Relaxed structures from a DFT study of a regular Si-Si bond near the interface of nitrided SiO2 on Si(001)

They can include metastable forms and reference structures, such as a clean host or a free molecule. Learned potentials proposed many of the starting structures, and made any amorphous part.

A reaction's end (FH6N9O79Si169), relaxed in r2SCAN:
264
Lattice="12.1738 0 0 0 12.1738 0 0.1774 0.0424 29.7856" pbc="T T T"
O 0.751 5.768 0.125
O 4.864 9.843 0.163
O 7.22 2.591 0.305
Si 10.7 11.716 0.333
Si 1.617 0.285 0.367
Si 4.038 5.378 0.547
Si 8.77 3.045 0.558
O 1.291 3.41 0.642
Si 10.77 7.88 0.597
Si 6.363 10.361 0.603
Si 5.786 1.911 0.662
Si 8.491 6.992 0.733
Si 3.417 9.276 0.719
Si 0.08 6.337 1.553
Si 9.797 1.254 1.732
Si 1.417 2.205 1.745
Si 10.946 9.872 1.812
Si 4.86 3.66 1.899
Si 8.618 4.959 1.887
Si 3.762 7.286 1.869
Si 7.353 8.642 1.904
Si 6.109 0.031 1.996
Si 2.423 10.932 1.966
Si 11.65 1.833 3.098
Si 10.569 5.434 3.088
Si 1.845 6.748 3.119
Si 8.033 0.607 3.213
Si 3.087 2.963 3.247
Si 6.745 4.315 3.195
Si 5.562 7.911 3.239
Si 9.17 9.278 3.248
Si 0.601 10.295 3.245
Si 4.247 11.633 3.295
Si 9.865 7.319 4.445
Si 0.042 0.019 4.529
Si 7.386 2.465 4.529
Si 11.065 3.64 4.519
Si 2.438 4.876 4.482
Si 6.156 6.098 4.596
Si 1.258 8.498 4.584
Si 4.904 9.751 4.567
Si 3.707 1.237 4.681
Si 8.583 11.021 4.66
Si 1.845 0.614 5.949
Si 5.581 1.846 5.941
Si 9.216 3.067 5.885
Si 0.673 4.265 5.91
Si 4.279 5.478 5.878
Si 8.035 6.711 5.865
Si 11.611 7.906 5.92
Si 3.093 9.125 5.925
Si 6.728 10.369 5.939
Si 10.436 11.603 5.958
Si 6.146 0.013 7.306
Si 9.812 1.258 7.285
Si 1.271 2.457 7.294
Si 4.922 3.673 7.266
Si 8.61 4.894 7.256
Si 0.058 6.086 7.277
Si 3.702 7.292 7.273
Si 7.385 8.522 7.251
Si 11.028 9.743 7.284
Si 2.482 10.952 7.281
Si 7.992 0.614 8.635
Si 3.108 3.054 8.646
Si 6.759 4.287 8.606
Si 10.419 5.496 8.642
Si 1.886 6.688 8.647
Si 5.548 7.904 8.612
Si 9.192 9.137 8.634
Si 0.681 10.333 8.65
Si 4.306 11.573 8.641
Si 11.626 1.857 8.655
Si 3.696 1.222 10
Si 7.376 2.451 9.96
Si 11.038 3.688 10.007
Si 2.522 4.88 10.029
Si 6.147 6.092 9.993
Si 9.796 7.315 10.008
Si 1.281 8.507 10.014
Si 4.921 9.731 9.981
Si 8.589 10.957 9.998
Si 0.071 12.177 9.98
Si 5.548 1.838 11.307
Si 9.199 3.073 11.323
Si 6.745 10.342 11.338
Si 10.434 11.558 11.335
Si 1.875 0.601 11.37
Si 0.693 4.266 11.381
Si 4.346 5.515 11.408
Si 7.966 6.676 11.358
Si 11.621 7.926 11.373
Si 3.107 9.111 11.374
Si 9.848 1.245 12.631
Si 1.307 2.431 12.741
Si 5.013 3.654 12.697
Si 8.582 4.852 12.733
Si 12.247 6.101 12.722
Si 7.321 8.494 12.692
Si 11.009 9.754 12.742
Si 2.45 10.924 12.724
Si 6.12 12.185 12.663
Si 3.725 7.342 12.814
Si 8.004 0.655 13.911
Si 3.204 3.041 14.023
Si 9.147 9.084 14.014
Si 4.283 11.549 14.03
Si 11.627 1.815 14.077
Si 6.805 4.21 14.148
Si 10.432 5.444 14.057
Si 1.849 6.719 14.134
Si 5.574 7.953 14.188
Si 0.643 10.329 14.159
Si 8.458 10.963 15.221
Si 3.775 1.212 15.384
Si 11.086 3.669 15.449
Si 2.566 4.843 15.366
Si 9.788 7.258 15.366
Si 7.515 2.36 15.462
Si 6.179 6.031 15.503
Si 4.952 9.862 15.537
Si 12.222 12.183 15.502
Si 1.195 8.505 15.581
H 9.482 0.965 16.512
Si 5.784 1.273 16.623
Si 10.157 11.745 16.569
Si 1.871 0.917 16.743
Si 0.911 3.891 16.689
Si 4.194 5.82 16.743
Si 7.932 6.967 16.732
Si 6.6 11.201 16.674
Si 3.187 8.884 16.801
Si 9.462 2.793 16.89
Si 11.389 8.05 16.861
H 10.819 9.429 16.864
O 3.721 7.357 17.037
O 7.28 8.499 17.013
O 1.411 2.417 17.24
F 10.616 2.17 17.91
H 5.571 1.768 18.01
O 0.734 4.895 17.961
O 2.306 12.163 18.026
O 8.648 3.575 18.123
O 4.24 5.173 18.247
N 9.955 11.252 18.224
N 7.186 10.821 18.337
N 3.011 9.501 18.436
O 0.41 10.448 18.386
Si 7.053 9.112 18.517
Si 1.945 10.794 18.821
Si 8.385 6.667 19.027
O 5.57 8.743 19.011
Si 8.477 11.722 19.041
O 8.24 1.179 19.127
Si 11.176 7.467 19.237
Si 11.196 10.555 19.219
O 8.115 8.266 19.426
Si 8.284 2.781 19.504
Si 0.832 5.229 19.537
O 7.138 5.799 19.567
Si 4.076 8.757 19.602
N 9.939 6.211 19.663
O 0.417 6.799 19.715
Si 3.797 5.614 19.752
O 3.698 7.219 19.946
O 6.81 3.244 20.034
O 2.33 4.998 20.09
N 10.95 9.01 20.059
O 11.871 4.351 20.288
O 1.949 11.02 20.421
O 11.321 11.705 20.372
Si 6.51 4.739 20.606
O 8.722 11.261 20.58
Si 10.352 4.807 20.688
O 4.918 4.973 20.732
N 9.357 3.327 20.774
O 4.057 9.644 20.965
Si 10.067 11.708 21.402
Si 2.912 10.575 21.642
Si 10.706 9.022 21.791
O 7.329 5.029 21.978
O 9.845 0.932 22.083
O 10.479 5.36 22.231
Si 9.288 2.424 22.288
O 9.406 8.186 22.257
O 3.456 11.943 22.304
O 10.426 10.511 22.401
O 12.014 8.498 22.593
O 2.17 9.688 22.759
O 7.824 2.244 23.006
O 5.833 0.502 23.082
O 10.344 3.039 23.33
Si 7.032 5.665 23.43
Si 10.97 4.509 23.524
O 5.434 5.554 23.499
Si 4.295 0.316 23.558
O 0.404 4.443 23.609
O 7.425 7.227 23.599
Si 0.938 9.113 23.614
Si 8.737 8.179 23.744
Si 6.977 1.237 23.972
O 2.878 5.244 24.008
O 3.841 1.77 24.152
O 8.382 9.667 24.305
O 0.376 10.297 24.549
O 7.925 0.096 24.562
O 7.767 4.779 24.571
O 1.399 7.913 24.593
Si 1.553 4.64 24.716
Si 4.347 5.437 24.654
H 9.672 7.56 24.677
O 4.147 11.392 24.741
O 10.355 5.06 24.91
Si 8.735 11.014 25.148
O 10.292 11.463 25.076
O 6.177 1.968 25.222
Si 4.618 2.459 25.431
O 1.863 3.292 25.546
O 4.64 4.081 25.493
O 4.481 6.788 25.532
Si 8.971 4.645 25.653
Si 11.664 10.926 25.73
O 1.081 5.651 25.864
O 5.35 9.384 25.897
Si 0.877 7.224 25.962
Si 4.35 10.649 26.145
O 11.48 7.43 26.238
O 9.062 3.144 26.255
Si 5.247 7.86 26.478
O 0.357 12.053 26.489
O 2.967 10.005 26.716
O 8.366 10.776 26.702
O 6.724 7.346 26.807
N 3.765 2.04 26.892
O 8.717 5.654 26.869
O 11.252 9.879 26.884
Si 2.283 2.93 27.071
O 1.684 7.781 27.233
O 4.851 11.744 27.248
O 9.197 8.205 27.262
Si 10.797 8.409 27.32
O 10.797 1.484 27.478
Si 8.136 7.01 27.495
Si 9.397 2.267 27.585
O 1.151 2.021 27.741
Si 2.851 8.742 27.737
Si 12.243 0.841 27.763
H 7.267 1.35 27.79
O 4.284 7.965 27.781
N 8.233 1.052 27.856
Si 4.208 0.845 28.043
O 2.339 4.244 28.046
Si 8.443 11.552 28.121
O 9.543 3.313 28.834
O 11.337 8.11 28.8
O 9.863 11.324 28.895
O 2.949 0.408 28.969
O 5.347 1.481 29.003
O 7.295 10.85 29.02
O 7.924 6.794 29.069
H 5.123 5.617 29.171
O 2.546 9.193 29.245
N 0.214 0.101 29.344
Si 2.095 4.697 29.601

A reaction's end (FH6N9O79Si169), relaxed in r2SCAN:
264
Lattice="12.1738 0 0 0 12.1738 0 0.1774 0.0424 29.7856" pbc="T T T"
O 0.745 5.766 0.128
O 4.861 9.844 0.166
O 7.215 2.591 0.303
Si 10.697 11.717 0.333
Si 1.612 0.287 0.366
Si 4.032 5.379 0.549
Si 8.765 3.044 0.555
O 1.287 3.407 0.64
Si 10.765 7.877 0.593
Si 6.36 10.36 0.608
Si 5.782 1.912 0.664
Si 8.485 6.994 0.729
Si 3.415 9.277 0.722
Si 0.074 6.337 1.555
Si 9.792 1.256 1.733
Si 1.411 2.206 1.747
Si 10.944 9.872 1.808
Si 4.854 3.662 1.901
Si 8.611 4.961 1.882
Si 3.756 7.288 1.872
Si 7.348 8.642 1.906
Si 6.105 0.034 1.998
Si 2.419 10.936 1.966
Si 11.643 1.839 3.1
Si 10.559 5.438 3.088
Si 1.839 6.753 3.121
Si 8.027 0.614 3.216
Si 3.079 2.967 3.25
Si 6.738 4.321 3.196
Si 5.556 7.916 3.242
Si 9.166 9.283 3.246
Si 0.596 10.3 3.245
Si 4.242 11.64 3.298
Si 9.857 7.325 4.445
Si 0.036 0.024 4.53
Si 7.379 2.473 4.533
Si 11.055 3.647 4.521
Si 2.43 4.881 4.485
Si 6.148 6.103 4.599
Si 1.253 8.504 4.585
Si 4.899 9.758 4.569
Si 3.702 1.244 4.688
Si 8.579 11.026 4.66
Si 5.575 1.86 5.949
Si 9.208 3.079 5.89
Si 0.662 4.276 5.912
Si 4.27 5.486 5.881
Si 8.027 6.721 5.868
Si 11.603 7.916 5.919
Si 3.088 9.133 5.928
Si 6.724 10.378 5.94
Si 1.838 0.619 5.953
Si 10.43 11.612 5.961
Si 6.142 0.022 7.307
Si 9.805 1.268 7.287
Si 1.262 2.468 7.293
Si 4.918 3.689 7.277
Si 8.603 4.907 7.263
Si 0.047 6.099 7.278
Si 3.694 7.3 7.277
Si 7.376 8.532 7.255
Si 11.022 9.751 7.286
Si 2.473 10.956 7.287
Si 7.985 0.628 8.639
Si 3.094 3.069 8.646
Si 6.754 4.313 8.622
Si 10.41 5.514 8.649
Si 1.871 6.706 8.649
Si 5.539 7.912 8.618
Si 9.186 9.149 8.635
Si 4.302 11.58 8.64
Si 11.62 1.869 8.657
Si 0.67 10.337 8.659
Si 0.063 0.013 9.98
Si 3.686 1.232 9.989
Si 7.369 2.469 9.963
Si 11.031 3.704 10.007
Si 2.508 4.901 10.025
Si 6.154 6.122 10.022
Si 9.79 7.335 10.021
Si 1.262 8.513 10.036
Si 4.904 9.735 9.985
Si 8.582 10.968 9.996
Si 5.53 1.855 11.298
Si 9.194 3.094 11.323
Si 6.736 10.343 11.327
Si 10.426 11.57 11.335
Si 1.872 0.607 11.365
Si 0.684 4.287 11.382
Si 4.328 5.542 11.404
Si 7.976 6.719 11.399
Si 11.602 7.932 11.407
Si 3.088 9.129 11.389
Si 9.842 1.261 12.622
Si 6.09 12.182 12.626
Si 1.313 2.446 12.717
Si 4.985 3.677 12.682
Si 8.592 4.872 12.748
Si 7.343 8.553 12.745
Si 2.425 10.942 12.747
Si 12.219 6.094 12.757
Si 3.715 7.362 12.823
Si 11.001 9.78 12.763
Si 7.963 0.66 13.852
Si 11.65 1.819 14.044
Si 3.188 3.059 14.024
Si 4.279 11.556 14.027
Si 6.773 4.25 14.111
Si 10.423 5.412 14.132
Si 1.832 6.742 14.14
Si 9.161 9.184 14.098
Si 5.57 7.978 14.197
Si 0.613 10.366 14.199
Si 8.53 11.132 15.308
Si 3.765 1.22 15.37
Si 7.416 2.361 15.358
Si 2.522 4.857 15.367
Si 9.79 7.288 15.373
Si 12.188 0.061 15.54
Si 11.051 3.563 15.504
Si 6.166 6.046 15.497
Si 4.961 9.885 15.548
Si 1.184 8.529 15.594
Si 5.759 1.286 16.619
Si 1.881 0.922 16.736
Si 9.365 2.413 16.681
Si 0.892 3.875 16.717
Si 4.172 5.825 16.728
Si 7.934 6.972 16.724
Si 6.617 11.227 16.692
Si 10.11 12.186 16.696
Si 3.189 8.895 16.804
Si 11.383 8.066 16.881
O 3.715 7.364 17.035
O 7.254 8.489 17.014
H 10.797 9.435 16.95
O 1.48 2.434 17.247
H 5.581 1.844 17.986
O 0.716 4.876 17.99
O 2.334 12.158 18.012
O 8.985 3.228 18.098
O 4.232 5.171 18.227
N 9.949 11.327 18.24
N 3.008 9.491 18.448
O 0.414 10.49 18.381
N 7.174 10.803 18.36
Si 7.04 9.097 18.519
Si 1.958 10.801 18.817
F 11.512 1.705 18.981
Si 8.415 6.684 19.021
O 5.568 8.719 19.031
Si 8.465 11.661 19.097
Si 11.201 7.459 19.235
Si 11.186 10.555 19.186
O 8.207 1.09 19.304
O 8.137 8.28 19.414
Si 8.384 2.699 19.508
H 11.52 0.973 19.587
Si 0.845 5.223 19.562
O 7.154 5.833 19.552
Si 4.071 8.739 19.611
Si 3.812 5.593 19.742
N 9.956 6.208 19.678
O 0.441 6.799 19.727
O 6.904 3.277 19.897
O 3.707 7.197 19.957
N 10.975 9.018 20.05
O 2.348 4.979 20.096
O 11.893 4.371 20.349
O 1.954 11.036 20.418
O 11.323 11.719 20.373
Si 6.549 4.725 20.55
O 8.755 11.135 20.615
Si 10.363 4.806 20.716
O 4.952 4.927 20.685
N 9.388 3.31 20.8
O 4.048 9.633 20.971
Si 10.066 11.668 21.43
Si 2.914 10.582 21.64
Si 10.746 9.007 21.786
O 7.336 4.985 21.947
O 9.829 0.904 22.077
O 9.43 8.194 22.242
Si 9.303 2.409 22.308
O 10.454 5.35 22.266
O 3.467 11.95 22.296
O 10.51 10.497 22.417
O 12.045 8.461 22.585
O 2.166 9.71 22.763
O 7.841 2.233 23.027
O 5.839 0.505 23.081
O 10.374 3.008 23.344
Si 7.044 5.642 23.393
Si 10.975 4.491 23.544
O 5.446 5.538 23.476
O 7.441 7.207 23.545
Si 4.3 0.322 23.555
O 0.41 4.447 23.61
Si 0.95 9.102 23.615
Si 8.747 8.159 23.723
Si 6.981 1.226 23.984
O 2.891 5.238 23.998
O 3.848 1.776 24.148
O 8.395 9.645 24.298
O 7.783 4.771 24.544
O 7.918 0.07 24.565
Si 4.362 5.433 24.638
O 1.432 7.908 24.591
O 0.365 10.268 24.557
Si 1.566 4.641 24.712
H 9.673 7.526 24.655
O 4.145 11.399 24.738
O 10.365 5.029 24.936
O 10.288 11.448 25.077
O 6.18 1.956 25.231
Si 8.733 10.991 25.152
Si 4.622 2.459 25.432
O 1.871 3.292 25.542
O 4.655 4.082 25.486
O 4.496 6.789 25.508
Si 8.962 4.628 25.652
Si 11.66 10.912 25.735
O 1.1 5.652 25.862
O 5.349 9.389 25.886
Si 0.894 7.224 25.957
Si 4.348 10.653 26.141
O 11.495 7.436 26.217
O 9.038 3.127 26.253
Si 5.25 7.863 26.463
O 0.353 12.046 26.485
O 2.967 10.006 26.712
O 8.364 10.757 26.705
O 6.728 7.354 26.792
N 3.766 2.043 26.892
O 8.694 5.636 26.865
O 11.249 9.875 26.897
Si 2.282 2.93 27.07
O 1.686 7.783 27.235
O 9.206 8.185 27.239
O 4.848 11.746 27.246
Si 10.803 8.396 27.313
O 10.79 1.477 27.469
Si 8.133 7.004 27.485
Si 9.387 2.255 27.583
O 1.145 2.019 27.728
Si 2.856 8.743 27.734
Si 12.238 0.838 27.758
H 7.259 1.336 27.793
O 4.286 7.962 27.766
N 8.225 1.039 27.855
Si 4.205 0.846 28.043
O 2.333 4.241 28.046
Si 8.439 11.54 28.122
O 9.537 3.303 28.83
O 11.334 8.085 28.793
O 9.86 11.32 28.896
O 2.942 0.413 28.966
O 5.343 1.48 29.004
O 7.292 10.84 29.022
O 7.921 6.803 29.061
H 5.117 5.62 29.173
O 2.551 9.193 29.242
N 0.209 0.103 29.341
Si 2.09 4.696 29.602

A reaction's end (FH6N9O79Si169), relaxed in r2SCAN:
264
Lattice="12.1738 0 0 0 12.1738 0 0.1774 0.0424 29.7856" pbc="T T T"
O 0.748 5.768 0.13
O 4.86 9.85 0.166
O 7.213 2.595 0.301
Si 10.695 11.726 0.333
Si 1.61 0.291 0.368
Si 4.036 5.388 0.548
Si 8.762 3.053 0.551
O 1.298 3.41 0.633
Si 10.772 7.88 0.595
Si 6.357 10.369 0.608
Si 5.78 1.915 0.661
Si 8.49 6.997 0.725
Si 3.416 9.28 0.723
Si 0.078 6.34 1.557
Si 9.791 1.266 1.73
Si 1.413 2.213 1.745
Si 10.943 9.879 1.804
Si 4.855 3.668 1.898
Si 8.612 4.967 1.883
Si 3.759 7.293 1.874
Si 7.348 8.647 1.897
Si 6.103 0.041 2
Si 2.418 10.939 1.964
Si 11.643 1.85 3.095
Si 10.561 5.444 3.086
Si 1.84 6.76 3.121
Si 8.026 0.624 3.212
Si 3.079 2.978 3.248
Si 6.737 4.329 3.193
Si 5.558 7.925 3.24
Si 9.163 9.291 3.238
Si 0.594 10.309 3.242
Si 4.239 11.65 3.296
Si 9.855 7.335 4.435
Si 0.036 0.035 4.524
Si 7.378 2.482 4.529
Si 11.056 3.654 4.519
Si 2.431 4.891 4.484
Si 6.148 6.113 4.596
Si 1.252 8.513 4.582
Si 4.897 9.768 4.565
Si 3.701 1.255 4.686
Si 8.578 11.036 4.653
Si 1.836 0.631 5.949
Si 5.575 1.873 5.947
Si 9.206 3.088 5.885
Si 0.662 4.285 5.91
Si 4.27 5.5 5.879
Si 8.028 6.731 5.861
Si 11.597 7.929 5.909
Si 3.085 9.145 5.923
Si 6.722 10.392 5.933
Si 10.428 11.624 5.952
Si 7.379 8.546 7.242
Si 6.139 0.036 7.303
Si 9.804 1.278 7.281
Si 1.262 2.477 7.291
Si 4.918 3.704 7.275
Si 8.6 4.917 7.255
Si 12.21 6.112 7.264
Si 3.692 7.315 7.273
Si 11.02 9.766 7.277
Si 2.472 10.969 7.282
Si 7.983 0.641 8.632
Si 3.096 3.08 8.644
Si 6.754 4.33 8.62
Si 10.404 5.524 8.64
Si 1.856 6.723 8.63
Si 5.546 7.932 8.605
Si 9.183 9.167 8.626
Si 4.299 11.593 8.638
Si 11.616 1.881 8.653
Si 0.666 10.355 8.651
Si 12.231 0.028 9.979
Si 3.684 1.242 9.993
Si 7.365 2.481 9.956
Si 11.024 3.715 10
Si 2.484 4.919 10.001
Si 6.153 6.147 10.014
Si 9.784 7.349 10.002
Si 1.26 8.531 10.021
Si 4.922 9.752 9.978
Si 8.582 10.985 9.993
Si 5.535 1.86 11.298
Si 9.186 3.109 11.316
Si 6.745 10.372 11.338
Si 10.42 11.587 11.338
Si 1.864 0.621 11.367
Si 0.675 4.293 11.376
Si 4.299 5.576 11.359
Si 7.975 6.759 11.395
Si 11.595 7.946 11.383
Si 3.103 9.135 11.36
Si 9.826 1.28 12.628
Si 4.924 3.706 12.613
Si 6.116 0.033 12.662
Si 1.284 2.452 12.732
Si 8.576 4.898 12.722
Si 12.221 6.114 12.73
Si 10.995 9.783 12.747
Si 2.458 10.942 12.71
Si 3.717 7.378 12.809
Si 7.361 8.594 12.764
Si 7.981 0.71 13.918
Si 3.178 3.061 14.008
Si 6.682 4.339 14.011
Si 4.285 11.569 14.028
Si 11.616 1.805 14.07
Si 10.416 5.451 14.092
Si 1.839 6.737 14.124
Si 9.174 9.248 14.138
Si 0.658 10.311 14.122
Si 5.567 8.016 14.189
Si 7.247 2.492 15.284
Si 3.761 1.23 15.367
Si 2.517 4.847 15.353
Si 9.799 7.31 15.368
Si 8.607 11.217 15.415
Si 11.033 3.619 15.481
Si 6.146 6.083 15.474
Si 12.264 12.147 15.453
Si 1.202 8.511 15.581
Si 4.972 9.912 15.556
Si 5.736 1.306 16.633
H 9.225 1.299 16.643
Si 9.117 2.834 16.587
Si 1.873 0.895 16.703
Si 0.884 3.859 16.701
Si 4.164 5.824 16.718
Si 7.936 6.972 16.706
Si 6.634 11.247 16.72
Si 3.199 8.899 16.802
Si 11.412 8.033 16.886
H 10.853 9.406 16.907
Si 10.391 12.025 16.879
O 3.711 7.362 17.028
O 7.258 8.487 17.013
O 1.422 2.396 17.222
F 11.067 1.117 17.744
H 5.55 1.898 17.984
O 0.742 4.861 17.974
O 2.299 12.124 17.981
O 8.862 3.382 18.125
O 4.229 5.161 18.212
N 9.933 11.082 18.282
N 3.012 9.48 18.449
O 0.408 10.409 18.437
N 7.147 10.786 18.389
Si 7.032 9.072 18.525
Si 1.949 10.781 18.822
Si 8.408 6.634 19.002
O 5.559 8.68 19.027
Si 8.481 11.602 19.102
O 8.296 1.069 19.189
Si 11.2 7.412 19.261
Si 11.203 10.474 19.288
O 8.113 8.223 19.418
Si 8.366 2.669 19.507
O 7.17 5.733 19.505
Si 0.853 5.176 19.553
Si 4.063 8.715 19.613
Si 3.812 5.569 19.734
N 9.952 6.156 19.655
O 0.437 6.742 19.749
O 6.883 3.189 19.968
O 3.691 7.171 19.954
O 2.355 4.934 20.089
N 10.976 8.933 20.118
O 11.888 4.292 20.292
O 1.979 11.043 20.415
O 11.316 11.638 20.429
Si 6.55 4.676 20.552
O 8.715 11.157 20.65
Si 10.367 4.752 20.687
O 4.955 4.903 20.672
N 9.398 3.254 20.785
O 4.044 9.602 20.977
Si 10.061 11.632 21.457
Si 2.92 10.569 21.64
Si 10.726 8.951 21.847
O 7.342 4.99 21.936
O 9.831 0.862 22.127
O 10.485 5.312 22.226
Si 9.312 2.37 22.311
O 9.423 8.118 22.302
O 3.482 11.931 22.3
O 10.443 10.44 22.456
O 12.032 8.434 22.654
O 2.152 9.704 22.755
O 7.843 2.225 23.029
O 5.845 0.492 23.092
O 10.378 2.992 23.339
Si 7.029 5.631 23.386
Si 10.986 4.472 23.522
O 5.433 5.487 23.461
Si 4.304 0.31 23.561
O 0.42 4.424 23.598
O 7.381 7.205 23.555
Si 0.959 9.099 23.64
Si 8.702 8.133 23.764
Si 6.986 1.219 23.989
O 2.886 5.241 24.011
O 3.852 1.767 24.15
O 8.37 9.631 24.319
O 7.784 4.773 24.536
O 7.924 0.066 24.574
Si 4.364 5.42 24.639
O 1.47 7.918 24.618
O 0.382 10.272 24.579
Si 1.561 4.633 24.712
H 9.583 7.487 24.729
O 4.138 11.392 24.747
O 10.37 5.031 24.904
O 10.287 11.425 25.087
O 6.183 1.953 25.235
Si 8.729 10.981 25.159
Si 4.623 2.451 25.435
O 1.872 3.288 25.545
O 4.65 4.073 25.497
O 4.528 6.781 25.497
Si 8.973 4.637 25.635
Si 11.666 10.916 25.748
O 1.068 5.644 25.851
O 5.354 9.386 25.888
Si 0.901 7.22 25.963
Si 4.346 10.643 26.146
O 9.048 3.138 26.245
O 11.504 7.462 26.211
Si 5.266 7.858 26.46
O 0.352 12.065 26.486
O 2.968 9.985 26.714
O 8.36 10.756 26.714
O 8.721 5.652 26.846
O 6.747 7.364 26.792
N 3.765 2.036 26.894
O 11.27 9.89 26.927
Si 2.286 2.932 27.073
O 1.701 7.746 27.251
O 9.221 8.198 27.262
Si 10.819 8.407 27.324
O 4.843 11.736 27.253
O 10.792 1.492 27.476
Si 8.153 7.009 27.483
Si 9.388 2.268 27.578
O 1.148 2.029 27.741
Si 2.865 8.722 27.737
Si 12.239 0.85 27.762
N 8.226 1.05 27.844
H 7.26 1.346 27.769
O 4.299 7.947 27.762
Si 4.203 0.84 28.045
O 2.342 4.249 28.042
Si 8.436 11.552 28.122
O 9.529 3.318 28.825
O 11.355 8.077 28.798
O 9.856 11.334 28.899
O 2.941 0.411 28.969
O 5.341 1.478 29.005
O 7.287 10.86 29.026
O 7.935 6.787 29.056
H 5.125 5.629 29.175
O 2.558 9.18 29.242
N 0.207 0.11 29.343
Si 2.096 4.703 29.598
